Li2InBS4 (Ama2)

This crystal was built from Ag2InBS4 (I-4; itself a constructed crystal) by replacing Ag by Li, then rearranging the Li and In atoms into a pattern of space group Ama2.

PBEsol: plane-wave DFT (GPAW), gave the structure
HSE06: hybrid DFT (VASP), at the PBEsol geometry

Computing times, on virtual CPUs of a shared Intel Xeon server
Method | k-points | One run
PBEsol (GPAW) | 4×4×3 | 3.1 min on 2 CPUs
r2SCAN (VASP) | 4×4×3 | not given
SCAN+rVV10 (VASP) | 4×4×3 | not given
r2SCAN0 (VASP) | 2×2×2 | not given
HSE06 (VASP) | 2×2×2 | not given
One run is the wall time to compute the 16-atom cell from scratch, at fixed geometry with those k-points, plus any analysis of its bands, orbitals and charges, which differs between methods.

The formation energy's elemental references include the S8 molecule.

The crystal is orthorhombic (Ama2). Its primitive cell in POSCAR format:
Li2InBS4
1.0
-2.7921 2.7921 4.773
2.7921 -2.7921 4.773
5.546 5.546 0
B S Li In
2 8 4 2
Direct
0.5069 0.9911 0.25
0.9911 0.5069 0.75
0.3661 0.9137 0.0433
0.9137 0.3661 0.5433
0.8073 0.8907 0.25
0.3235 0.4051 0.75
0.3661 0.9137 0.4567
0.9137 0.3661 0.9567
0.4051 0.3235 0.25
0.8907 0.8073 0.75
0.9751 0.9751 0
0.0016 0.5068 0.25
0.5068 0.0016 0.75
0.9751 0.9751 0.5
0.5286 0.5286 0.5
0.5286 0.5286 0

Band gap (eV): PBEsol gives 1.30, HSE06 gives 2.53
Formation energy (eV/atom): PBEsol gives −0.837
Volume per atom (Å³): PBEsol gives 18.48

In PBEsol the gap is direct in this ordered cell; the valence edge is mainly S p; the conduction edge is mainly In s, S s and S p. r2SCAN0 typically makes a semiconductor's gap 0.7 eV too wide. The hybrid r2SCAN0 in the program VASP disagrees on the band gap, giving 3.52 eV.

At 0 K, the machine-learned potential PET-MAD-S 1.6 finds no imaginary vibration in a supercell of 64 atoms. In PBEsol another ordering, of space group I-4, lies 44 meV/atom lower.